Relaxed structures from a DFT study of EtSH adsorbed on α-quartz SiO2(0001) with 9.7 geminal silanols per nm²

They can include metastable forms and reference structures, such as a clean host or a free molecule. Learned potentials proposed many of the starting structures, and made any amorphous part.

A slab (C2H34O84SSi35), relaxed in r2SCAN+rVV10 with the first 56 atoms held:
156
Lattice="12.8783 0 0 -6.4392 11.153 0 0 0 30" pbc="T T F"
O 4.898 0.035 5
H 0.004 0.703 5.009
O 0.299 1.628 5
H 8.283 2.296 5.009
O 8.578 3.221 5
H 3.683 3.89 5.009
O 3.978 4.815 5
H -0.916 5.483 5.009
O -0.621 6.408 5
H 7.363 7.076 5.009
O 7.658 8.001 5
H 2.764 8.669 5.009
O 3.058 9.595 5
H -1.836 10.263 5.009
H 6.634 0.006 5.192
H 2.035 1.599 5.192
H 10.314 3.192 5.192
H 5.714 4.786 5.192
H 1.115 6.379 5.192
H -3.485 7.972 5.192
H 4.794 9.565 5.192
O 7.541 0.274 5.441
O 2.942 1.867 5.441
O -1.658 3.46 5.441
O 6.621 5.053 5.441
O 2.022 6.647 5.441
O -2.578 8.24 5.441
O 5.701 9.833 5.441
Si 4.106 0.968 6.098
Si -0.493 2.562 6.098
Si 7.786 4.155 6.098
Si 3.187 5.748 6.098
Si -1.413 7.341 6.098
Si 6.866 8.935 6.098
Si 2.267 10.528 6.098
O 9.677 0.513 6.697
O 5.077 2.107 6.697
O 0.478 3.7 6.697
O 8.757 5.293 6.697
O 4.157 6.887 6.697
O -0.442 8.48 6.697
O -5.042 10.073 6.697
O -0.869 1.538 7.291
O 7.41 3.131 7.291
O 2.81 4.724 7.291
O -1.789 6.317 7.291
O 6.49 7.911 7.291
O 1.891 9.504 7.291
O -2.709 11.097 7.291
Si 10.744 0.739 7.89
Si 6.144 2.333 7.89
Si 1.545 3.926 7.89
Si -3.054 5.519 7.89
Si 5.224 7.113 7.89
Si 0.625 8.706 7.89
Si -3.974 10.299 7.89
O 6.636 0.911 8.464
O 2.014 2.507 8.492
O 10.3 4.106 8.5
O 5.691 5.69 8.484
O 1.096 7.284 8.48
O -3.506 8.88 8.488
O 4.783 10.476 8.491
O 10.064 1.577 9.091
O 5.467 3.161 9.098
O 0.866 4.76 9.096
O 9.137 6.362 9.092
O 4.555 7.953 9.099
O -0.065 9.535 9.088
O -4.653 11.133 9.097
Si 1.735 1.473 9.703
Si 10.026 3.066 9.707
Si 5.423 4.658 9.697
Si 0.826 6.255 9.694
Si -3.776 7.854 9.707
Si 4.514 9.446 9.707
Si -0.105 11.035 9.671
O 4.868 0.117 10.299
O 0.279 1.672 10.371
O 8.567 3.271 10.372
O 3.966 4.856 10.368
O -0.624 6.457 10.375
O 7.669 8.087 10.415
O 3.054 9.656 10.37
O 7.45 0.099 10.816
O 2.865 1.707 10.837
O -1.716 3.291 10.837
O 6.566 4.898 10.816
O 1.972 6.498 10.807
O -2.623 8.086 10.818
O 5.65 9.688 10.835
Si 4.188 1.023 11.45
Si -0.428 2.586 11.504
Si 7.861 4.21 11.482
Si 3.264 5.807 11.472
Si -1.33 7.399 11.484
Si 6.944 9.018 11.527
Si 2.324 10.591 11.47
O 9.792 0.575 11.958
O 5.254 2.119 11.962
O 0.649 3.666 12.028
O 8.938 5.298 11.988
O 4.347 6.89 11.97
O -0.261 8.493 11.991
O -4.887 10.115 12.076
O 3.801 0.136 12.739
O -0.891 1.732 12.795
O 7.404 3.383 12.793
O 2.8 4.991 12.786
O -1.782 6.569 12.796
O 6.475 8.17 12.82
O 1.899 9.756 12.789
Si 10.698 0.876 13.27
Si 6.149 2.477 13.266
Si 1.576 4.064 13.296
Si -3.03 5.66 13.279
Si 5.235 7.243 13.282
Si 0.655 8.847 13.28
Si -3.893 10.445 13.316
O 6.888 1.229 13.986
O 2.361 2.853 14.024
O -2.292 4.418 14.006
O 5.989 5.993 13.983
O 1.395 7.591 13.985
O -3.2 9.165 14.024
O 4.85 10.746 14.027
H 4.465 9.854 14.116
H 6.484 0.358 14.168
H 2.011 1.951 14.208
H 10.181 3.535 14.156
H 5.578 5.125 14.17
H 0.983 6.723 14.172
H -3.609 8.286 14.157
H 8.85 1.65 14.262
O 9.806 1.84 14.26
H 4.26 3.185 14.251
O 5.219 3.37 14.27
H -0.31 4.767 14.278
O 0.645 4.958 14.305
H 7.963 6.369 14.264
O 8.918 6.56 14.282
H 3.32 7.877 14.261
O 4.27 8.095 14.29
H -1.216 9.531 14.297
O -0.264 9.735 14.302
O 1.808 0.283 14.373
H -5.253 11.08 15.053
H -0.205 1.974 15.332
C -0.373 2.091 16.403
H 10.964 0.581 16.485
H -1.046 2.94 16.548
S 6.484 10.491 16.799
H 0.585 2.332 16.869
C 11.894 0.835 16.993
H -5.426 10.849 17.66
H 11.674 0.946 18.055

A slab (C2H34O84SSi35), relaxed in r2SCAN+rVV10 with the first 56 atoms held:
156
Lattice="12.8783 0 0 -6.4392 11.153 0 0 0 30" pbc="T T F"
O 4.898 0.035 5
H 0.004 0.703 5.009
O 0.299 1.628 5
H 8.283 2.296 5.009
O 8.578 3.221 5
H 3.683 3.89 5.009
O 3.978 4.815 5
H -0.916 5.483 5.009
O -0.621 6.408 5
H 7.363 7.076 5.009
O 7.658 8.001 5
H 2.764 8.669 5.009
O 3.058 9.595 5
H -1.836 10.263 5.009
H 6.634 0.006 5.192
H 2.035 1.599 5.192
H 10.314 3.192 5.192
H 5.714 4.786 5.192
H 1.115 6.379 5.192
H -3.485 7.972 5.192
H 4.794 9.565 5.192
O 7.541 0.274 5.441
O 2.942 1.867 5.441
O -1.658 3.46 5.441
O 6.621 5.053 5.441
O 2.022 6.647 5.441
O -2.578 8.24 5.441
O 5.701 9.833 5.441
Si 4.106 0.968 6.098
Si -0.493 2.562 6.098
Si 7.786 4.155 6.098
Si 3.187 5.748 6.098
Si -1.413 7.341 6.098
Si 6.866 8.935 6.098
Si 2.267 10.528 6.098
O 9.677 0.513 6.697
O 5.077 2.107 6.697
O 0.478 3.7 6.697
O 8.757 5.293 6.697
O 4.157 6.887 6.697
O -0.442 8.48 6.697
O -5.042 10.073 6.697
O -0.869 1.538 7.291
O 7.41 3.131 7.291
O 2.81 4.724 7.291
O -1.789 6.317 7.291
O 6.49 7.911 7.291
O 1.891 9.504 7.291
O -2.709 11.097 7.291
Si 10.744 0.739 7.89
Si 6.144 2.333 7.89
Si 1.545 3.926 7.89
Si -3.054 5.519 7.89
Si 5.224 7.113 7.89
Si 0.625 8.706 7.89
Si -3.974 10.299 7.89
O 6.64 0.91 8.46
O 2.011 2.507 8.495
O 10.3 4.107 8.502
O 5.69 5.69 8.484
O 1.096 7.284 8.479
O -3.507 8.88 8.488
O 4.786 10.478 8.492
O 10.061 1.577 9.09
O 5.468 3.16 9.099
O 0.864 4.76 9.095
O 9.137 6.363 9.092
O 4.557 7.954 9.1
O -0.066 9.534 9.088
O -4.653 11.132 9.097
Si 1.732 1.471 9.705
Si 10.024 3.065 9.707
Si 5.422 4.657 9.697
Si 0.825 6.255 9.693
Si -3.775 7.855 9.708
Si 4.517 9.448 9.709
Si -0.106 11.036 9.666
O 4.865 0.123 10.286
O 0.275 1.665 10.373
O 8.564 3.272 10.37
O 3.964 4.853 10.366
O -0.625 6.458 10.374
O 7.673 8.092 10.421
O 3.056 9.661 10.37
O 7.445 0.098 10.815
O 2.861 1.704 10.842
O -1.72 3.285 10.84
O 6.565 4.899 10.816
O 1.971 6.498 10.805
O -2.62 8.09 10.816
O 5.651 9.689 10.838
Si 4.188 1.019 11.445
Si -0.432 2.578 11.506
Si 7.859 4.21 11.482
Si 3.262 5.804 11.47
Si -1.329 7.402 11.483
Si 6.945 9.021 11.534
Si 2.322 10.595 11.467
O 9.783 0.585 11.954
O 5.25 2.117 11.961
O 0.645 3.659 12.027
O 8.938 5.296 11.988
O 4.346 6.886 11.967
O -0.258 8.493 11.99
O -4.892 10.117 12.094
O 3.811 0.117 12.726
O -0.894 1.726 12.801
O 7.401 3.382 12.791
O 2.796 4.989 12.784
O -1.782 6.572 12.794
O 6.47 8.167 12.822
O 1.902 9.757 12.787
Si 10.684 0.882 13.27
Si 6.147 2.475 13.264
Si 1.573 4.06 13.293
Si -3.028 5.659 13.278
Si 5.232 7.236 13.28
Si 0.659 8.847 13.279
Si -3.88 10.439 13.324
O 6.885 1.228 13.985
O 2.357 2.853 14.026
O -2.284 4.419 14.001
O 5.985 5.989 13.984
O 1.401 7.588 13.979
O -3.193 9.158 14.031
O 4.811 10.736 14.022
H 4.417 9.845 14.074
H 6.482 0.359 14.174
H 2.025 1.94 14.193
H 4.257 3.186 14.248
H 10.186 3.539 14.159
H 5.577 5.119 14.17
H 0.985 6.724 14.169
H -3.604 8.28 14.169
H 8.851 1.66 14.283
O 9.804 1.855 14.257
O 5.216 3.37 14.267
H -0.319 4.772 14.259
O 0.638 4.953 14.3
H 7.965 6.363 14.266
O 8.919 6.556 14.282
H 3.315 7.863 14.261
O 4.264 8.088 14.288
H -1.209 9.523 14.309
O -0.258 9.731 14.305
O 1.842 0.289 14.383
H -5.099 11.123 15.174
H -0.209 1.818 15.411
H 5.571 10.583 16.171
C -0.244 1.716 16.497
H 11.626 1.954 16.833
H 1.8 2.35 16.84
H 0.61 3.648 16.89
S -6.331 11.122 16.922
C 0.79 2.607 17.162
H 0.744 2.519 18.248

A slab (C2H34O84SSi35), relaxed in r2SCAN+rVV10 with the first 56 atoms held:
156
Lattice="12.8783 0 0 -6.4392 11.153 0 0 0 30" pbc="T T F"
O 4.898 0.035 5
H 0.004 0.703 5.009
O 0.299 1.628 5
H 8.283 2.296 5.009
O 8.578 3.221 5
H 3.683 3.89 5.009
O 3.978 4.815 5
H -0.916 5.483 5.009
O -0.621 6.408 5
H 7.363 7.076 5.009
O 7.658 8.001 5
H 2.764 8.669 5.009
O 3.058 9.595 5
H -1.836 10.263 5.009
H 6.634 0.006 5.192
H 2.035 1.599 5.192
H 10.314 3.192 5.192
H 5.714 4.786 5.192
H 1.115 6.379 5.192
H -3.485 7.972 5.192
H 4.794 9.565 5.192
O 7.541 0.274 5.441
O 2.942 1.867 5.441
O -1.658 3.46 5.441
O 6.621 5.053 5.441
O 2.022 6.647 5.441
O -2.578 8.24 5.441
O 5.701 9.833 5.441
Si 4.106 0.968 6.098
Si -0.493 2.562 6.098
Si 7.786 4.155 6.098
Si 3.187 5.748 6.098
Si -1.413 7.341 6.098
Si 6.866 8.935 6.098
Si 2.267 10.528 6.098
O 9.677 0.513 6.697
O 5.077 2.107 6.697
O 0.478 3.7 6.697
O 8.757 5.293 6.697
O 4.157 6.887 6.697
O -0.442 8.48 6.697
O -5.042 10.073 6.697
O -0.869 1.538 7.291
O 7.41 3.131 7.291
O 2.81 4.724 7.291
O -1.789 6.317 7.291
O 6.49 7.911 7.291
O 1.891 9.504 7.291
O -2.709 11.097 7.291
Si 10.744 0.739 7.89
Si 6.144 2.333 7.89
Si 1.545 3.926 7.89
Si -3.054 5.519 7.89
Si 5.224 7.113 7.89
Si 0.625 8.706 7.89
Si -3.974 10.299 7.89
O 6.612 0.914 8.488
O 2.024 2.511 8.492
O 10.32 4.096 8.46
O 5.69 5.694 8.495
O 1.102 7.295 8.504
O -3.509 8.875 8.483
O 4.775 10.47 8.478
O 10.054 1.567 9.088
O 5.465 3.166 9.097
O 0.864 4.765 9.09
O 9.147 6.346 9.099
O 4.544 7.946 9.095
O -0.063 9.55 9.091
O -4.641 11.139 9.099
Si 1.755 1.48 9.708
Si 10.014 3.069 9.666
Si 5.413 4.659 9.705
Si 0.827 6.252 9.709
Si -3.776 7.843 9.697
Si 4.504 9.442 9.693
Si -0.096 11.042 9.707
O 8.547 3.309 10.287
O 4.911 0.125 10.418
O 0.293 1.687 10.367
O 3.957 4.854 10.376
O -0.632 6.457 10.373
O 7.645 8.04 10.368
O 3.055 9.646 10.376
O 7.497 0.123 10.816
O 2.889 1.723 10.837
O -1.75 3.284 10.815
O 6.543 4.891 10.841
O 1.962 6.473 10.842
O -2.632 8.086 10.814
O 5.651 9.686 10.803
Si 7.869 4.206 11.445
Si 4.184 1.055 11.53
Si -0.437 2.622 11.466
Si 3.249 5.766 11.51
Si -1.339 7.398 11.482
Si 6.942 8.994 11.47
Si 2.349 10.589 11.483
O 9.857 0.529 11.99
O 0.595 3.757 11.951
O 8.931 5.304 11.961
O 4.326 6.845 12.035
O -0.26 8.485 11.988
O -4.852 10.077 11.965
O 5.228 2.151 12.086
O 7.49 3.304 12.725
O 3.711 0.205 12.821
O -0.86 1.789 12.787
O 2.785 4.911 12.801
O -1.8 6.573 12.793
O 6.474 8.184 12.785
O 1.896 9.761 12.796
Si 10.774 0.882 13.28
Si 6.232 2.479 13.32
Si 1.483 4.069 13.272
Si -3.054 5.666 13.265
Si 5.256 7.252 13.299
Si 0.649 8.851 13.279
Si -3.967 10.429 13.279
O 6.913 1.201 14.04
O -2.314 4.42 13.987
O 6.048 6.05 14.032
O 1.389 7.612 14.008
O -3.216 9.181 13.985
O 5.075 10.777 13.982
H 1.668 1.888 14.102
O 2.042 2.789 14.058
H 6.504 0.321 14.171
H 10.163 3.549 14.174
O 0.592 5.055 14.236
H 5.717 5.134 14.192
H 7.934 6.377 14.248
H 0.98 6.73 14.156
H -3.624 8.311 14.169
H 4.661 9.912 14.175
O 1.504 0.131 14.284
H 8.907 1.564 14.31
O 9.858 1.77 14.305
H -0.361 4.856 14.262
O 8.894 6.561 14.266
H 3.364 7.959 14.268
O 4.32 8.14 14.31
H -1.239 9.555 14.264
O -0.284 9.75 14.28
H -5.884 11.06 14.258
O 5.511 3.495 14.363
H 4.984 3.209 15.148
H 3.404 5.148 15.355
H 2.741 2.871 16.3
C 3.506 5.124 16.442
H 4.433 5.644 16.69
H 2.198 6.79 16.802
S 3.805 3.39 16.94
H 1.395 5.221 16.884
C 2.313 5.754 17.131
H 2.437 5.746 18.214

A slab (C2H34O84SSi35), relaxed in r2SCAN+rVV10 with the first 56 atoms held:
156
Lattice="12.8783 0 0 -6.4392 11.153 0 0 0 30" pbc="T T F"
O 4.898 0.035 5
H 0.004 0.703 5.009
O 0.299 1.628 5
H 8.283 2.296 5.009
O 8.578 3.221 5
H 3.683 3.89 5.009
O 3.978 4.815 5
H -0.916 5.483 5.009
O -0.621 6.408 5
H 7.363 7.076 5.009
O 7.658 8.001 5
H 2.764 8.669 5.009
O 3.058 9.595 5
H -1.836 10.263 5.009
H 6.634 0.006 5.192
H 2.035 1.599 5.192
H 10.314 3.192 5.192
H 5.714 4.786 5.192
H 1.115 6.379 5.192
H -3.485 7.972 5.192
H 4.794 9.565 5.192
O 7.541 0.274 5.441
O 2.942 1.867 5.441
O -1.658 3.46 5.441
O 6.621 5.053 5.441
O 2.022 6.647 5.441
O -2.578 8.24 5.441
O 5.701 9.833 5.441
Si 4.106 0.968 6.098
Si -0.493 2.562 6.098
Si 7.786 4.155 6.098
Si 3.187 5.748 6.098
Si -1.413 7.341 6.098
Si 6.866 8.935 6.098
Si 2.267 10.528 6.098
O 9.677 0.513 6.697
O 5.077 2.107 6.697
O 0.478 3.7 6.697
O 8.757 5.293 6.697
O 4.157 6.887 6.697
O -0.442 8.48 6.697
O -5.042 10.073 6.697
O -0.869 1.538 7.291
O 7.41 3.131 7.291
O 2.81 4.724 7.291
O -1.789 6.317 7.291
O 6.49 7.911 7.291
O 1.891 9.504 7.291
O -2.709 11.097 7.291
Si 10.744 0.739 7.89
Si 6.144 2.333 7.89
Si 1.545 3.926 7.89
Si -3.054 5.519 7.89
Si 5.224 7.113 7.89
Si 0.625 8.706 7.89
Si -3.974 10.299 7.89
O 6.615 0.913 8.486
O 2.018 2.507 8.486
O 10.297 4.098 8.482
O 5.694 5.693 8.488
O 1.101 7.287 8.485
O -3.503 8.877 8.481
O 4.779 10.473 8.486
O 10.065 1.574 9.095
O 5.466 3.168 9.095
O 0.867 4.761 9.095
O 9.147 6.353 9.096
O 4.545 7.948 9.095
O -0.054 9.54 9.095
O -4.65 11.134 9.096
Si 1.749 1.475 9.7
Si 10.027 3.069 9.698
Si 5.427 4.661 9.702
Si 0.83 6.256 9.698
Si -3.772 7.848 9.697
Si 4.507 9.442 9.7
Si -0.094 11.034 9.7
O 4.893 0.088 10.377
O 0.297 1.682 10.376
O 8.577 3.279 10.376
O 3.976 4.866 10.382
O -0.623 6.467 10.372
O 7.655 8.055 10.373
O 3.057 9.654 10.378
O 7.487 0.118 10.819
O 2.891 1.712 10.821
O -1.706 3.307 10.813
O 6.571 4.899 10.819
O 1.972 6.49 10.819
O -2.627 8.092 10.812
O 5.651 9.676 10.819
Si 4.189 1.03 11.487
Si -0.412 2.625 11.483
Si 7.871 4.221 11.486
Si 3.268 5.809 11.489
Si -1.329 7.412 11.478
Si 6.948 8.995 11.484
Si 2.348 10.595 11.486
O 9.849 0.544 11.99
O 5.26 2.123 11.992
O 0.659 3.718 11.989
O 8.936 5.321 11.988
O 4.338 6.903 11.995
O -0.259 8.508 11.982
O -4.859 10.089 11.987
O 3.738 0.201 12.8
O -0.862 1.795 12.795
O 7.422 3.39 12.798
O 2.814 4.984 12.804
O -1.778 6.586 12.792
O 6.504 8.163 12.797
O 1.902 9.764 12.8
Si 10.772 0.882 13.281
Si 6.175 2.482 13.284
Si 1.566 4.073 13.285
Si -3.018 5.667 13.276
Si 5.255 7.257 13.285
Si 0.65 8.858 13.279
Si -3.95 10.445 13.282
O -2.244 4.411 13.941
O 6.913 1.231 13.995
O 2.309 2.823 13.997
O 5.996 6.006 13.995
O 1.386 7.602 13.986
O -3.209 9.195 13.995
O 5.093 10.774 13.953
H 6.502 0.365 14.185
H 1.899 1.956 14.182
H 5.587 5.139 14.186
H 0.971 6.738 14.176
H -3.616 8.329 14.191
H 4.68 9.914 14.169
O 1.558 0.184 14.291
H 8.906 1.571 14.314
O 9.863 1.747 14.327
H 4.296 3.183 14.284
O 5.249 3.38 14.291
H 10.22 3.593 14.27
H -0.324 4.767 14.27
O 0.633 4.96 14.297
H 7.987 6.346 14.301
O 8.941 6.541 14.307
H 3.382 7.963 14.29
O 4.336 8.156 14.298
H -1.227 9.554 14.286
O -0.274 9.752 14.29
H -5.837 11.149 14.255
H -0.335 2.189 15.42
C -0.202 2.159 16.504
H 12.626 0.011 16.655
H 0.862 2.251 16.723
H -0.285 4.538 16.761
H 11.048 0.779 16.854
C 12.111 0.874 17.081
S -1.082 3.574 17.249
H 12.237 0.848 18.164
